Relaxed point defects in Cd3BeO4 (Pmn21)

Each is one defect in a periodic cell, named by the atoms that it adds and removes. Nearby atoms may have rearranged, and its site needn't be the most stable one. Unless it was free, the lattice is the bulk crystal's, which may come from another functional.

Tl in place of one Cd atom (Be8Cd23O32Tl, charge -1), loosely relaxed in r2SCAN:
64
Lattice="6.6661 5.8395 -5.4148 6.6661 -5.8395 -5.4148 -6.6661 5.8395 -5.4148" pbc="T T T"
O 6.667 4.83 -15.184
Be 6.667 4.825 -13.551
O 5.273 4.04 -13.048
O 8.061 4.04 -13.048
O 3.3 6.919 -12.489
Cd 6.665 0.747 -10.901
Cd 4.911 3.899 -10.865
Cd 8.422 3.898 -10.865
Be 3.317 6.888 -10.867
Cd 1.683 9.819 -10.86
Be 3.415 1.064 -10.833
Be 9.917 1.064 -10.833
Cd 1.695 3.935 -10.842
O 4.831 1.771 -10.373
O 8.5 1.77 -10.375
O 3.344 -0.524 -10.314
O 9.989 -0.523 -10.313
O 3.332 5.332 -10.307
O 1.943 7.694 -10.332
O 2.233 1.95 -10.162
O 11.096 1.952 -10.159
O 6.666 4.635 -9.842
O 0.001 4.802 -9.809
Be 6.666 -1.031 -8.156
Cd 5.034 1.914 -8.189
Cd 8.3 1.914 -8.191
Be 0.001 4.828 -8.182
Be 6.667 4.774 -8.229
Cd 3.337 -0.831 -8.126
Cd 9.996 -0.832 -8.125
Cd -1.61 1.904 -8.076
Cd 1.611 1.904 -8.077
Cd -3.325 4.987 -8.123
Cd 3.328 4.987 -8.123
Cd -1.643 7.764 -8.147
Cd 1.645 7.764 -8.147
O 0.001 6.395 -7.68
O 5.274 -1.797 -7.612
O 8.059 -1.798 -7.613
O 6.667 0.538 -7.621
O 5.282 4.028 -7.629
O 8.053 4.027 -7.63
O -1.372 4.052 -7.615
O 1.375 4.052 -7.616
O 0 0.53 -7.513
O 3.367 1.08 -7.075
O -3.335 6.915 -7.066
O 3.337 6.915 -7.065
Tl 6.666 -4.773 -5.451
Be 3.349 1.048 -5.453
Cd 4.973 -1.904 -5.426
Cd 6.667 0.888 -5.434
Cd -1.718 3.919 -5.437
Cd 1.719 3.92 -5.438
Cd 4.984 3.979 -5.444
Cd 0.001 0.803 -5.301
O 3.335 -0.507 -4.892
O -1.961 1.814 -4.924
O 1.961 1.815 -4.925
O 4.724 1.855 -4.917
O 0 4.703 -4.365
Cd -1.651 1.936 -2.731
Cd 1.653 1.935 -2.733
O 0.001 0.529 -2.445

Tl in place of one Cd atom (Be8Cd23O32Tl, atomic moments summing to 0.7 μB), loosely relaxed in r2SCAN:
64
Lattice="6.6661 5.8395 -5.4148 6.6661 -5.8395 -5.4148 -6.6661 5.8395 -5.4148" pbc="T T T"
O 6.665 4.749 -15.218
Be 6.665 4.796 -13.564
Cd 3.342 4.977 -13.539
O 5.286 4.028 -13.034
O 8.045 4.028 -13.035
O 3.316 6.894 -12.493
Cd 6.665 0.851 -10.851
Be 3.352 1.024 -10.867
Be 9.978 1.024 -10.867
Cd 1.697 3.944 -10.857
Be 3.331 6.868 -10.866
Cd 1.716 9.748 -10.871
Tl -0.002 0.882 -10.821
Cd 4.951 3.914 -10.846
Cd 8.377 3.915 -10.846
Cd -0.001 6.711 -10.806
O 3.319 -0.536 -10.315
O 10.01 -0.536 -10.315
O 2.004 1.84 -10.275
O 4.73 1.789 -10.346
O 8.6 1.79 -10.346
O 3.341 5.311 -10.306
O 1.958 7.646 -10.316
O 6.665 -1.055 -9.776
O 6.664 4.747 -9.795
O -0.001 4.773 -9.787
Cd 5.039 1.885 -8.16
Cd 8.292 1.884 -8.161
Be -0.001 4.813 -8.159
Be 6.665 4.767 -8.175
Be 6.665 -1.033 -8.149
Cd 3.323 -0.863 -8.125
Cd -1.635 1.923 -8.09
Cd 1.633 1.923 -8.091
Cd 3.335 4.975 -8.121
Cd -1.644 7.747 -8.129
Cd 1.643 7.747 -8.129
O 5.275 -1.817 -7.628
O 8.055 -1.817 -7.629
O -0.001 0.529 -7.616
O 6.665 0.522 -7.579
O -1.383 4.043 -7.609
O 1.381 4.043 -7.609
O 5.283 4.006 -7.633
O 8.047 4.006 -7.634
O -0.001 6.381 -7.623
O 3.349 1.054 -7.078
O -3.356 6.9 -7.077
O 3.355 6.9 -7.078
Be 3.333 1.029 -5.452
Cd 4.947 3.908 -5.456
Cd 4.966 -1.896 -5.442
Cd -0.002 0.833 -5.413
Cd -1.698 3.944 -5.423
Cd 1.695 3.944 -5.423
O 4.659 -4 -4.859
O 3.322 -0.529 -4.891
O -1.943 1.817 -4.942
O 1.94 1.817 -4.942
O 4.706 1.806 -4.9
Cd -1.635 1.914 -2.756
Cd 1.633 1.914 -2.756
Cd 3.329 -0.865 -2.707
O -0.001 0.521 -2.229

Ag in place of one Cd atom (AgBe20Cd59O80, charge -1), relaxed in r2SCAN:
160
Lattice="-13.3321 0 0 -6.6661 -5.8395 10.8296 -6.6661 11.6789 5.4148" pbc="T T T"
Be -13.333 -1.03 2.707
Be -6.666 -1.039 2.688
Cd -9.999 -0.846 2.729
Cd -3.333 -0.845 2.729
Cd -14.923 1.863 2.655
Cd -11.742 1.862 2.654
Cd -8.308 1.903 2.689
Cd -5.024 1.904 2.688
Be -13.331 4.8 2.683
Be -6.666 4.815 2.678
Cd -10.012 4.96 2.704
Cd -3.318 4.961 2.704
O -6.666 0.534 3.224
O -14.709 4.003 3.208
O -11.954 4.001 3.207
O -8.05 4.028 3.205
O -5.28 4.028 3.204
O -13.331 6.363 3.249
O -6.666 6.375 3.244
O -13.333 0.512 3.328
O -16.653 6.89 3.748
O -10.01 6.89 3.748
O -10.014 1.088 3.761
O -3.32 1.089 3.76
Cd -15.032 -1.879 5.415
Cd -11.63 -1.88 5.413
Cd -8.374 -1.914 5.43
Cd -4.957 -1.913 5.429
Cd -6.667 0.868 5.404
Be -16.668 1.056 5.389
Be -9.999 1.056 5.389
Cd -15.037 3.955 5.392
Cd -11.625 3.955 5.39
Cd -8.356 3.965 5.393
Cd -4.973 3.964 5.391
Cd -13.332 6.71 5.434
Cd -6.666 6.772 5.43
Be -16.67 6.898 5.38
Be -9.995 6.898 5.38
Cd -15.045 9.766 5.395
Cd -11.619 9.766 5.394
Cd -18.352 9.914 5.388
Cd -8.312 9.913 5.389
Cd -13.333 0.895 5.485
O -18.059 1.842 5.909
O -15.297 1.845 5.945
O -11.37 1.845 5.945
O -8.608 1.842 5.908
O -16.675 5.332 5.945
O -9.988 5.332 5.945
O -18.039 7.731 5.886
O -15.279 7.656 5.931
O -11.386 7.657 5.931
O -8.626 7.73 5.886
O -16.67 -0.508 5.951
O -9.994 -0.508 5.952
O -16.627 11.166 5.958
O -10.037 11.167 5.958
O -6.664 4.826 6.449
O -13.331 -1.057 6.485
O -6.666 -1.046 6.455
O -13.33 4.782 6.468
O -13.331 10.57 6.473
O -19.998 10.667 6.52
Cd -14.951 -3.916 8.102
Cd -11.712 -3.917 8.103
Be -13.333 -1.023 8.111
Be -6.667 -1.023 8.084
Cd -16.665 -0.853 8.141
Cd -10.003 -0.853 8.141
Cd -18.364 1.918 8.094
Cd -14.968 1.92 8.126
Cd -11.697 1.92 8.127
Cd -8.301 1.918 8.093
Be -19.998 4.832 8.079
Be -13.332 4.822 8.1
Cd -16.666 5.006 8.13
Cd -9.998 5.006 8.13
Cd -18.357 7.768 8.074
Cd -14.951 7.755 8.123
Cd -11.711 7.756 8.123
Cd -8.306 7.768 8.074
Cd -18.375 -3.947 8.186
Cd -8.289 -3.945 8.186
O -18.613 -1.802 8.615
O -14.717 -1.802 8.645
O -11.95 -1.803 8.645
O -8.053 -1.8 8.616
O -6.667 0.546 8.636
O -18.617 4.039 8.611
O -14.721 4.04 8.622
O -11.942 4.039 8.621
O -8.047 4.039 8.612
O -19.998 6.396 8.632
O -13.333 0.547 8.656
O -13.331 6.377 8.686
O -21.39 9.865 8.654
O -18.606 9.865 8.652
O -14.718 9.869 8.654
O -11.946 9.869 8.653
O -16.625 -4.779 9.175
O -10.038 -4.779 9.175
O -16.674 1.08 9.172
O -9.991 1.079 9.172
O -16.668 6.93 9.173
O -9.994 6.93 9.174
Cd -13.335 -5.038 10.813
Be -16.605 -4.785 10.812
Be -10.063 -4.786 10.814
Cd -18.318 -1.904 10.811
Cd -15.039 -1.898 10.836
Cd -11.621 -1.899 10.835
Cd -8.343 -1.904 10.813
Cd -19.998 0.875 10.821
Cd -13.332 0.88 10.849
Be -16.671 1.043 10.802
Be -9.995 1.043 10.803
Cd -21.696 3.944 10.803
Cd -18.299 3.944 10.801
Cd -15.055 3.937 10.804
Cd -11.607 3.937 10.803
Cd -19.998 6.714 10.823
Be -16.67 6.892 10.807
Be -9.995 6.892 10.808
Ag -20.001 -4.69 10.887
Cd -13.332 6.706 10.911
O -15.207 -4.021 11.326
O -11.461 -4.022 11.325
O -21.943 1.829 11.331
O -18.054 1.83 11.331
O -15.289 1.823 11.34
O -11.376 1.823 11.341
O -16.676 5.321 11.349
O -9.987 5.321 11.349
O -21.939 7.673 11.334
O -18.058 7.674 11.335
O -17.887 -3.951 11.369
O -8.782 -3.95 11.371
O -16.673 -0.519 11.352
O -9.989 -0.519 11.352
O -15.294 7.659 11.374
O -11.371 7.66 11.374
O -13.331 4.719 11.84
O -19.996 -1.031 11.883
O -13.33 -1.043 11.877
O -19.997 4.78 11.862
Cd -21.623 1.898 13.517
Cd -18.37 1.898 13.518
Cd -14.97 1.904 13.537
Cd -11.692 1.903 13.538
Be -19.999 4.8 13.493
Be -13.333 4.805 13.472
Cd -23.329 4.986 13.54
Cd -16.668 4.987 13.54
O -21.379 4.016 14.033
O -18.618 4.016 14.032
O -14.723 4.024 14.021
O -11.942 4.023 14.02
O -13.333 6.35 13.959
O -19.998 6.364 14.035

Ag in place of one Cd atom (AgBe20Cd59O80, charge +1), loosely relaxed in r2SCAN:
160
Lattice="-13.3321 0 0 -6.6661 -5.8395 10.8296 -6.6661 11.6789 5.4148" pbc="T T T"
Be -13.336 -0.958 2.716
Be -6.667 -1.036 2.686
Cd -9.974 -0.859 2.721
Cd -3.358 -0.861 2.722
Cd -14.962 1.892 2.732
Cd -11.704 1.893 2.732
Cd -8.287 1.913 2.707
Cd -5.048 1.913 2.709
Be -13.333 4.786 2.679
Be -6.665 4.817 2.687
Cd -9.987 4.995 2.732
Cd -3.34 4.995 2.734
O -6.667 0.528 3.244
O -14.726 4.013 3.21
O -11.938 4.015 3.207
O -8.047 4.03 3.22
O -5.281 4.03 3.218
O -13.331 6.349 3.234
O -6.666 6.382 3.242
O -13.335 0.567 3.335
O -9.99 1.071 3.758
O -3.343 1.071 3.759
O -16.663 6.922 3.762
O -9.998 6.921 3.763
Cd -15.028 -1.888 5.383
Cd -11.636 -1.888 5.38
Cd -8.369 -1.901 5.416
Cd -4.962 -1.9 5.413
Cd -6.667 0.852 5.439
Be -16.672 1.046 5.394
Be -9.994 1.046 5.393
Cd -8.361 3.943 5.414
Cd -4.968 3.943 5.413
Cd -15.051 3.965 5.409
Cd -11.61 3.965 5.406
Cd -13.331 6.692 5.424
Cd -6.668 6.726 5.432
Be -16.675 6.908 5.393
Be -9.988 6.906 5.394
Cd -15.02 9.756 5.398
Cd -11.644 9.755 5.397
Cd -18.354 9.872 5.437
Cd -8.306 9.873 5.441
Cd -13.333 0.9 5.522
O -16.66 -0.522 5.94
O -10.004 -0.523 5.939
O -18.059 1.823 5.924
O -15.301 1.846 5.937
O -11.366 1.846 5.936
O -8.607 1.822 5.924
O -18.059 7.729 5.911
O -15.273 7.652 5.93
O -11.391 7.652 5.93
O -8.607 7.729 5.913
O -16.634 11.13 5.944
O -10.03 11.127 5.944
O -16.687 5.342 5.955
O -9.975 5.34 5.955
O -13.33 -1.07 6.467
O -6.665 -1.074 6.479
O -13.331 4.766 6.472
O -6.664 4.8 6.465
O -13.333 10.623 6.47
O -19.992 10.853 6.499
Cd -8.309 -3.953 8.119
Cd -18.354 -3.949 8.118
Cd -14.958 -3.928 8.096
Cd -11.706 -3.929 8.096
Be -13.333 -1.033 8.098
Be -6.668 -1.045 8.108
Cd -16.664 -0.853 8.127
Cd -10.001 -0.854 8.126
Cd -18.373 1.904 8.116
Cd -14.974 1.917 8.13
Cd -11.69 1.916 8.13
Cd -8.292 1.906 8.114
Be -19.999 4.816 8.095
Be -13.333 4.804 8.106
Cd -16.666 4.988 8.146
Cd -9.999 4.988 8.144
Cd -14.957 7.744 8.115
Cd -11.704 7.743 8.115
Cd -18.361 7.758 8.108
Cd -8.3 7.757 8.109
O -18.608 -1.827 8.64
O -14.717 -1.815 8.633
O -11.948 -1.816 8.632
O -8.057 -1.828 8.642
O -13.333 0.536 8.648
O -18.616 4.026 8.629
O -8.048 4.028 8.63
O -19.997 6.385 8.642
O -21.38 9.891 8.597
O -18.619 9.891 8.593
O -14.71 9.859 8.644
O -11.956 9.858 8.642
O -6.668 0.522 8.659
O -14.717 4.03 8.653
O -11.948 4.029 8.651
O -13.331 6.368 8.661
O -16.643 -4.791 9.166
O -10.023 -4.795 9.163
O -16.672 1.065 9.182
O -9.992 1.064 9.181
O -16.665 6.921 9.175
O -9.998 6.919 9.175
Cd -13.331 -4.984 10.839
Be -16.618 -4.854 10.781
Be -10.049 -4.859 10.778
Cd -18.286 -1.916 10.812
Cd -15.022 -1.897 10.817
Cd -11.642 -1.897 10.815
Cd -8.375 -1.916 10.815
Cd -19.997 0.847 10.847
Cd -13.335 0.879 10.845
Be -16.671 1.036 10.812
Be -9.992 1.036 10.81
Cd -21.696 3.933 10.82
Cd -18.3 3.932 10.818
Cd -15.016 3.956 10.843
Cd -11.644 3.951 10.84
Cd -19.999 6.702 10.83
Cd -13.332 6.729 10.84
Be -16.671 6.882 10.805
Be -9.994 6.882 10.805
Ag -20.005 -4.622 10.989
O -18.011 -4.095 11.333
O -8.66 -4.095 11.333
O -15.291 -4.014 11.347
O -11.37 -4.012 11.349
O -21.939 1.812 11.343
O -18.057 1.812 11.345
O -21.942 7.673 11.327
O -18.056 7.674 11.326
O -15.288 7.659 11.349
O -11.377 7.662 11.348
O -16.671 -0.54 11.363
O -9.992 -0.54 11.363
O -15.288 1.827 11.352
O -11.377 1.821 11.354
O -16.67 5.314 11.356
O -9.995 5.313 11.357
O -19.998 -1.106 11.875
O -13.33 -1.05 11.885
O -19.997 4.785 11.88
O -13.327 4.829 11.933
Cd -21.619 1.898 13.527
Cd -18.373 1.898 13.528
Cd -14.959 1.929 13.546
Cd -11.704 1.928 13.548
Be -19.999 4.807 13.51
Cd -23.323 4.964 13.544
Cd -16.673 4.96 13.543
Be -13.332 4.82 13.569
O -21.378 4.017 14.043
O -18.621 4.017 14.042
O -14.712 4.043 14.079
O -11.95 4.043 14.077
O -20 6.372 14.073
O -13.329 6.416 14.141

Ag in place of one Cd atom (AgBe20Cd59O80, atomic moments summing to 0.9 μB), relaxed in r2SCAN:
160
Lattice="-13.3321 0 0 -6.6661 -5.8395 10.8296 -6.6661 11.6789 5.4148" pbc="T T T"
Be -13.334 -0.977 2.713
Be -6.667 -1.039 2.687
Cd -9.98 -0.857 2.723
Cd -3.352 -0.858 2.724
Cd -14.954 1.885 2.708
Cd -11.713 1.884 2.708
Cd -8.293 1.908 2.701
Cd -5.04 1.908 2.702
Be -13.331 4.79 2.681
Be -6.665 4.815 2.685
Cd -9.994 4.982 2.724
Cd -3.334 4.982 2.724
O -6.667 0.528 3.239
O -14.72 4.011 3.212
O -11.942 4.011 3.21
O -8.047 4.028 3.218
O -5.282 4.028 3.216
O -13.33 6.353 3.239
O -6.666 6.379 3.243
O -13.334 0.55 3.335
O -9.996 1.073 3.762
O -3.337 1.072 3.762
O -16.661 6.91 3.758
O -10 6.909 3.758
Cd -15.029 -1.885 5.389
Cd -11.634 -1.885 5.387
Cd -8.37 -1.908 5.422
Cd -4.961 -1.908 5.421
Cd -6.667 0.855 5.427
Be -16.672 1.047 5.394
Be -9.995 1.047 5.394
Cd -8.359 3.948 5.408
Cd -4.97 3.947 5.406
Cd -15.047 3.96 5.404
Cd -11.615 3.959 5.402
Cd -13.332 6.697 5.427
Cd -6.666 6.739 5.431
Be -16.676 6.903 5.389
Be -9.989 6.903 5.39
Cd -15.028 9.759 5.395
Cd -11.635 9.759 5.394
Cd -18.352 9.888 5.417
Cd -8.312 9.887 5.418
Cd -13.333 0.899 5.509
O -16.664 -0.519 5.947
O -10 -0.52 5.946
O -18.06 1.828 5.923
O -15.301 1.844 5.941
O -11.366 1.844 5.942
O -8.607 1.828 5.922
O -18.053 7.731 5.902
O -15.277 7.652 5.931
O -11.388 7.652 5.931
O -8.612 7.73 5.904
O -16.629 11.141 5.95
O -10.035 11.141 5.95
O -16.684 5.337 5.95
O -9.979 5.336 5.951
O -13.331 -1.066 6.471
O -6.665 -1.064 6.473
O -13.33 4.77 6.469
O -6.664 4.806 6.459
O -13.331 10.601 6.471
O -19.997 10.8 6.503
Cd -18.364 -3.958 8.145
Cd -8.299 -3.957 8.144
Cd -14.954 -3.926 8.098
Cd -11.709 -3.927 8.099
Be -13.333 -1.031 8.101
Be -6.667 -1.041 8.102
Cd -16.667 -0.859 8.134
Cd -9.999 -0.86 8.133
Cd -18.371 1.906 8.111
Cd -14.973 1.915 8.13
Cd -11.692 1.914 8.131
Cd -8.296 1.907 8.109
Be -19.998 4.818 8.089
Be -13.332 4.808 8.103
Cd -16.666 4.991 8.139
Cd -9.998 4.991 8.139
Cd -14.954 7.745 8.119
Cd -11.708 7.745 8.119
Cd -18.36 7.759 8.097
Cd -8.302 7.758 8.098
O -18.611 -1.822 8.635
O -14.717 -1.811 8.636
O -11.949 -1.812 8.636
O -8.055 -1.822 8.635
O -18.616 4.028 8.623
O -14.719 4.031 8.638
O -11.945 4.03 8.638
O -8.048 4.029 8.624
O -19.997 6.386 8.639
O -21.382 9.881 8.612
O -18.616 9.881 8.609
O -14.712 9.859 8.649
O -11.953 9.859 8.648
O -13.333 0.539 8.651
O -6.668 0.528 8.652
O -13.331 6.368 8.672
O -16.63 -4.788 9.17
O -10.032 -4.789 9.17
O -16.673 1.065 9.178
O -9.992 1.065 9.178
O -16.667 6.919 9.172
O -9.996 6.919 9.173
Cd -13.333 -5.002 10.83
Be -16.613 -4.828 10.796
Be -10.054 -4.829 10.796
Cd -18.294 -1.92 10.817
Cd -15.025 -1.899 10.823
Cd -11.637 -1.899 10.822
Cd -8.367 -1.919 10.818
Cd -19.999 0.849 10.84
Cd -13.333 0.879 10.847
Be -16.672 1.034 10.808
Be -9.994 1.034 10.808
Cd -21.697 3.933 10.814
Cd -18.298 3.933 10.813
Cd -15.031 3.945 10.826
Cd -11.631 3.943 10.825
Cd -19.998 6.703 10.828
Be -16.671 6.884 10.804
Be -9.995 6.884 10.805
Cd -13.332 6.712 10.869
Ag -20.001 -4.67 10.967
O -17.972 -4.05 11.348
O -15.258 -4.018 11.341
O -11.409 -4.018 11.341
O -8.696 -4.049 11.348
O -21.941 1.815 11.339
O -18.057 1.815 11.339
O -15.29 1.821 11.347
O -11.376 1.82 11.348
O -21.941 7.673 11.327
O -18.057 7.674 11.327
O -16.673 -0.536 11.361
O -9.99 -0.537 11.361
O -16.673 5.314 11.352
O -9.991 5.314 11.353
O -15.29 7.657 11.355
O -11.375 7.658 11.356
O -19.997 -1.084 11.878
O -13.33 -1.048 11.884
O -19.997 4.779 11.871
O -13.33 4.775 11.891
Cd -21.622 1.895 13.524
Cd -18.371 1.896 13.525
Cd -14.962 1.921 13.541
Cd -11.701 1.92 13.542
Be -19.999 4.801 13.502
Be -13.332 4.825 13.527
Cd -23.326 4.972 13.543
Cd -16.67 4.972 13.542
O -21.378 4.014 14.037
O -18.618 4.013 14.036
O -14.716 4.035 14.055
O -11.948 4.035 14.054
O -19.998 6.365 14.058
O -13.332 6.386 14.073

P in place of one O atom (Be8Cd24O31P, charge -1), loosely relaxed in r2SCAN:
64
Lattice="6.6661 5.8395 -5.4148 6.6661 -5.8395 -5.4148 -6.6661 5.8395 -5.4148" pbc="T T T"
O 6.63 4.748 -15.213
Be 6.621 4.725 -13.582
Cd 3.341 5.056 -13.342
O 8.038 3.929 -13.119
O 5.257 3.978 -13.037
O 3.349 7.081 -12.52
Be 3.331 1.011 -10.898
Cd 5.004 3.863 -10.852
Cd 8.34 3.935 -10.944
Be 3.388 6.936 -10.909
Cd 6.62 0.816 -10.804
Be 10.022 1.057 -10.821
Cd 1.695 9.753 -10.816
Cd 1.667 3.955 -10.594
O 1.887 1.736 -10.483
O 3.421 5.342 -10.47
O 8.583 1.82 -10.416
O 4.678 1.785 -10.272
O 2.011 7.651 -10.279
O 10.039 -0.439 -10.119
O -0.157 4.975 -9.853
O 6.686 4.75 -9.787
O 6.692 -1.092 -9.729
Cd 1.655 1.569 -8.266
Be -0.337 5.007 -8.269
Cd -1.714 7.784 -8.285
Cd 3.365 -1.016 -8.173
Cd 8.307 1.928 -8.241
Be 6.702 4.771 -8.15
Cd 3.563 5.033 -8.222
Be 6.684 -1.004 -8.109
Cd 4.914 1.908 -8.067
Cd -1.514 1.96 -8.103
Cd 1.653 7.596 -8.089
O 6.657 0.591 -7.671
O -1.565 4.128 -7.712
O 5.326 -1.826 -7.605
P 1.472 3.895 -7.644
O 5.385 3.988 -7.587
O 8.03 3.993 -7.578
O -0.143 6.458 -7.595
O 8.049 -1.735 -7.455
O -0.06 0.403 -7.54
O 3.315 0.848 -7.061
O -3.284 6.914 -7.09
O 3.446 6.927 -7.051
Cd 4.925 -1.902 -5.451
Cd 6.722 0.986 -5.518
Cd -1.623 3.972 -5.516
Cd 6.572 -5.016 -5.447
Cd 0.103 0.879 -5.378
Be 3.324 0.97 -5.436
Cd 4.87 3.988 -5.445
Cd 1.822 3.89 -5.241
O 4.713 1.826 -5.04
O -1.878 1.855 -4.958
O 4.717 -3.983 -4.858
O 3.292 -0.581 -4.891
O -3.315 5.278 -4.921
O 2.02 1.737 -4.716
Cd -1.581 1.934 -2.785
Cd 3.167 -0.799 -2.734
Cd 1.618 1.996 -2.538
O 0.008 0.517 -2.218

P in place of one O atom (Be8Cd24O31P, charge +1), loosely relaxed in r2SCAN:
64
Lattice="6.6661 5.8395 -5.4148 6.6661 -5.8395 -5.4148 -6.6661 5.8395 -5.4148" pbc="T T T"
Be 6.398 4.572 -13.823
O 5.211 3.952 -13.085
O 3.383 6.916 -12.465
Cd 8.454 3.754 -11.064
Cd 1.866 4.187 -11.063
Cd 6.641 0.899 -10.938
Be 3.332 1.005 -10.89
Be 10.022 0.943 -10.839
Cd 5.06 3.835 -10.84
Cd 0.105 6.633 -10.753
Be 3.446 6.877 -10.815
Cd 1.734 9.655 -10.816
O 1.882 1.919 -10.74
O 8.641 1.698 -10.28
O 4.653 1.767 -10.265
O 3.521 5.312 -10.306
O 2.017 7.557 -10.252
O 3.223 -0.516 -10.218
O -0.119 10.464 -9.911
O 6.611 -0.965 -9.799
O 6.824 4.538 -9.825
O 0.126 4.597 -9.738
Cd 0.994 2.557 -8.841
Cd -1.737 7.681 -8.347
Be 6.644 -0.977 -8.177
Cd 10 -0.797 -8.202
Be 6.673 4.616 -8.203
Cd 3.241 -1.226 -8.134
Cd 4.838 1.704 -8.09
Cd 8.238 1.834 -8.147
Cd -1.723 2.047 -8.104
Be 0.042 4.945 -8.086
Cd 3.36 4.958 -8.128
Cd 1.764 7.905 -8.029
O 0.03 6.531 -7.753
O 8.054 -1.735 -7.732
O 5.26 3.853 -7.747
O 5.324 -1.79 -7.573
O 0.929 -0.625 -7.6
O -1.361 4.135 -7.592
O 6.593 0.54 -7.534
O 8.017 3.923 -7.537
O 1.405 4.221 -7.471
P 1.166 0.862 -7.095
O -3.187 6.746 -7.08
O 2.773 0.967 -6.997
O 3.401 6.81 -7.032
Cd 6.584 -5.121 -5.554
Cd 4.842 3.795 -5.606
Cd 4.993 -1.909 -5.409
Cd -1.743 3.999 -5.413
Be 3.285 0.97 -5.284
Cd 1.642 3.858 -5.314
O 4.759 1.65 -5.167
O 4.746 -4.07 -4.864
O 3.292 -0.613 -4.894
O -1.895 1.87 -4.869
O 3.375 5.227 -4.923
Cd 0.09 0.857 -4.837
O 2.197 1.89 -4.52
Cd 3.23 -0.952 -2.725
Cd -1.673 1.954 -2.649
O -0.031 0.435 -2.359
Cd 1.68 1.924 -2.378

P in place of one O atom (Be8Cd24O31P, charge +3), loosely relaxed in r2SCAN:
64
Lattice="6.6661 5.8395 -5.4148 6.6661 -5.8395 -5.4148 -6.6661 5.8395 -5.4148" pbc="T T T"
O 6.637 4.914 -15.255
Be 6.621 4.704 -13.576
Cd 3.541 5.003 -13.364
O 5.345 3.827 -13.081
O 8.074 4.005 -13.136
O 3.289 6.921 -12.464
Cd 12.54 0.692 -11.182
Be 3.386 1.138 -11.016
Cd 6.651 0.879 -10.921
Cd 8.288 3.904 -10.93
Cd 4.881 4.01 -10.877
Be 3.264 6.944 -10.852
Cd 1.629 9.835 -10.942
Be 9.949 1.198 -10.799
O 2.025 2.11 -10.772
Cd 0.032 6.555 -10.84
Cd 1.425 4.212 -10.742
O 4.763 1.864 -10.512
O 8.525 1.814 -10.351
O 1.871 7.726 -10.363
O 10.208 -0.369 -10.192
O 3.131 -0.319 -10.191
O 3.264 5.365 -10.224
O 6.646 4.843 -9.875
O 6.4 -1.007 -9.819
Cd 1.234 1.029 -9.163
Cd 5.104 2.04 -8.356
Be 6.528 -0.907 -8.171
Be 6.702 4.848 -8.246
Cd 1.749 7.714 -8.179
Cd -1.639 1.917 -8.073
Cd 8.29 1.912 -8.141
Cd 3.514 5.05 -8.051
Cd -1.429 7.547 -8.121
Cd 3.345 -0.813 -7.994
O 8.062 -1.661 -7.801
O 6.564 0.634 -7.654
O 2.934 1.647 -7.737
O -1.532 4.077 -7.678
O 8.065 4.066 -7.719
Be -0.078 4.57 -7.721
O 0.268 6.076 -7.662
O -0.102 0.407 -7.583
O 5.42 4.057 -7.57
O 5.249 -1.699 -7.532
O 0.912 3.265 -7.496
O -3.224 6.785 -7.234
O 3.462 6.966 -7.026
P 2.314 2.844 -6.945
O 2.06 2.091 -5.502
Cd -1.99 4.07 -5.478
Cd -0.077 0.938 -5.45
Cd 4.953 3.831 -5.396
Cd 5.272 -1.698 -5.286
Be 3.397 1.057 -5.256
O 3.286 -0.467 -5.207
O -2.008 1.925 -4.985
O 4.729 1.75 -4.925
O 4.568 -3.725 -4.812
Cd 1.745 4.306 -4.687
Cd 3.229 -0.875 -2.962
Cd -1.654 2.128 -2.861
O -0.048 0.623 -2.371
Cd 1.592 2.02 -2.195

P in place of one O atom (Be8Cd24O31P, atomic moments summing to 0.6 μB), loosely relaxed in r2SCAN:
64
Lattice="6.6661 5.8395 -5.4148 6.6661 -5.8395 -5.4148 -6.6661 5.8395 -5.4148" pbc="T T T"
O 6.631 4.765 -15.206
Be 6.625 4.734 -13.577
Cd 3.355 5.069 -13.379
O 8.047 3.949 -13.108
O 5.258 3.981 -13.045
O 3.336 7.076 -12.518
Be 3.324 1.005 -10.908
Cd 5.025 3.872 -10.863
Cd 8.367 3.934 -10.935
Be 3.382 6.93 -10.907
Cd 6.602 0.845 -10.782
Be 10.016 1.056 -10.837
Cd 1.688 9.741 -10.795
Cd 1.721 3.928 -10.691
O 1.873 1.733 -10.522
O 3.422 5.334 -10.478
O 8.58 1.812 -10.41
O 3.33 -0.552 -10.315
O 4.657 1.798 -10.279
O 2.006 7.637 -10.265
O 10.034 -0.464 -10.171
O 6.703 4.738 -9.788
O -0.062 4.898 -9.772
O 6.635 -1.067 -9.723
Cd 1.638 1.496 -8.335
Be -0.43 5.058 -8.251
Cd 3.59 5.093 -8.253
Cd -1.721 7.799 -8.275
Cd 8.294 1.929 -8.23
Be 6.695 4.773 -8.155
Cd 3.382 -1 -8.146
Be 6.677 -0.999 -8.102
Cd -1.526 1.939 -8.096
Cd 4.944 1.907 -8.077
Cd 1.649 7.63 -8.08
O -1.561 4.115 -7.688
O 5.331 -1.81 -7.557
O 6.661 0.584 -7.637
P 1.55 3.867 -7.65
O 5.361 3.999 -7.593
O 8.011 3.99 -7.558
O -0.134 6.448 -7.579
O 8.063 -1.745 -7.516
O -0.064 0.406 -7.525
O 3.303 0.903 -7.073
O -3.28 6.891 -7.106
O 3.44 6.946 -7.059
Cd 6.552 -5.03 -5.481
Cd 6.742 0.933 -5.49
Cd -1.673 3.962 -5.488
Cd 4.954 -1.909 -5.41
Cd 0.091 0.869 -5.365
Be 3.335 0.989 -5.447
Cd 4.896 3.965 -5.44
Cd 1.763 3.933 -5.182
O 4.745 1.801 -5.029
O 4.709 -3.992 -4.851
O 3.321 -0.564 -4.888
O -1.885 1.845 -4.949
O 2.02 1.78 -4.768
Cd -1.581 1.967 -2.778
Cd 3.144 -0.829 -2.729
Cd 1.627 1.977 -2.569
O 0.002 0.525 -2.247
